Relaxed structures from a DFT study of the Σ37 (750)[001] symmetric tilt grain boundary in fcc Rh

They can include metastable forms and reference structures, such as a clean host or a free molecule. Learned potentials proposed many of the starting structures, and made any amorphous part.

The cleaved cell (Rh118, net moment 4.4 μB), relaxed in r2SCAN:
118
Lattice="3.8006 0 0 0 16.3471 0 0 0 39.6584" pbc="T T F"
Rh 0.001 9.85 6.683
Rh 1.901 0.324 6.925
Rh 0.001 7.235 7.092
Rh 1.901 14.027 7.326
Rh 1.901 11.389 7.698
Rh 0.001 1.84 7.967
Rh 1.901 8.73 8.059
Rh 0.001 15.555 8.291
Rh 1.901 6.082 8.544
Rh 0.001 12.918 8.713
Rh 1.901 3.414 8.991
Rh 0.001 10.287 9.221
Rh 1.901 0.781 9.448
Rh 0.001 7.62 9.638
Rh 1.901 14.481 9.88
Rh 0.001 4.969 9.975
Rh 1.901 11.839 10.328
Rh 0.001 2.361 10.549
Rh 1.901 9.18 10.746
Rh 0.001 16.037 10.988
Rh 1.901 6.512 11.168
Rh 0.001 13.368 11.397
Rh 1.901 3.87 11.624
Rh 0.001 10.721 11.856
Rh 1.901 1.229 12.07
Rh 0.001 8.06 12.261
Rh 1.901 14.912 12.492
Rh 0.001 5.396 12.65
Rh 1.901 12.259 12.955
Rh 0.001 2.759 13.2
Rh 1.901 9.613 13.376
Rh 0.001 0.12 13.626
Rh 1.901 6.946 13.773
Rh 0.001 13.8 14.016
Rh 1.901 4.291 14.27
Rh 0.001 11.159 14.53
Rh 1.901 1.679 14.759
Rh 0.001 8.515 14.916
Rh 1.901 15.362 15.137
Rh 0.001 5.82 15.266
Rh 1.901 12.688 15.616
Rh 0.001 3.21 15.896
Rh 1.901 10.067 16.043
Rh 0.001 0.595 16.288
Rh 1.901 7.395 16.363
Rh 0.001 14.208 16.609
Rh 1.901 4.734 16.989
Rh 0.001 11.578 17.234
Rh 1.901 2.194 17.522
Rh 0.001 8.972 17.561
Rh 1.901 15.801 17.713
Rh 0.001 6.293 17.772
Rh 1.901 13.05 18.365
Rh 1.901 7.793 18.935
Rh 1.901 10.496 18.857
Rh 0.001 0.996 18.97
Rh 0.001 3.822 18.985
Rh 0.001 14.676 19.064
Rh 0.001 6.515 20.158
Rh 0.001 11.99 20.217
Rh 0.001 9.174 20.253
Rh 1.901 15.972 20.282
Rh 1.901 2.325 20.353
Rh 1.901 4.879 20.855
Rh 0.001 14.467 21.443
Rh 1.901 7.64 21.508
Rh 0.001 0.798 21.66
Rh 1.901 10.378 21.692
Rh 0.001 3.401 21.973
Rh 1.901 12.911 22.257
Rh 0.001 6.028 22.596
Rh 0.001 8.771 22.934
Rh 1.901 15.572 22.86
Rh 1.901 1.893 23.177
Rh 0.001 11.383 23.327
Rh 1.901 4.51 23.609
Rh 0.001 13.991 23.936
Rh 1.901 7.187 24.089
Rh 0.001 0.337 24.313
Rh 1.901 9.852 24.461
Rh 0.001 2.983 24.691
Rh 1.901 12.463 24.957
Rh 0.001 5.627 25.181
Rh 1.901 15.119 25.448
Rh 0.001 8.288 25.601
Rh 1.901 1.438 25.841
Rh 0.001 10.928 26.029
Rh 1.901 4.082 26.261
Rh 0.001 13.571 26.56
Rh 1.901 6.729 26.723
Rh 0.001 16.231 26.978
Rh 1.901 9.385 27.139
Rh 0.001 2.54 27.381
Rh 1.901 12.029 27.598
Rh 0.001 5.192 27.823
Rh 1.901 14.689 28.061
Rh 0.001 7.858 28.255
Rh 1.901 1.005 28.47
Rh 0.001 10.515 28.669
Rh 1.901 3.662 28.894
Rh 0.001 13.149 29.164
Rh 1.901 6.323 29.34
Rh 0.001 15.799 29.596
Rh 1.901 8.967 29.776
Rh 0.001 2.103 30.012
Rh 1.901 11.583 30.3
Rh 0.001 4.748 30.438
Rh 1.901 14.23 30.761
Rh 0.001 7.38 30.938
Rh 1.901 0.543 31.178
Rh 0.001 10.034 31.298
Rh 1.901 3.203 31.595
Rh 0.001 12.687 31.706
Rh 1.901 5.856 31.952
Rh 0.001 15.369 32.146
Rh 1.901 8.489 32.302
Rh 0.001 1.696 32.568
Rh 0.001 4.331 32.975
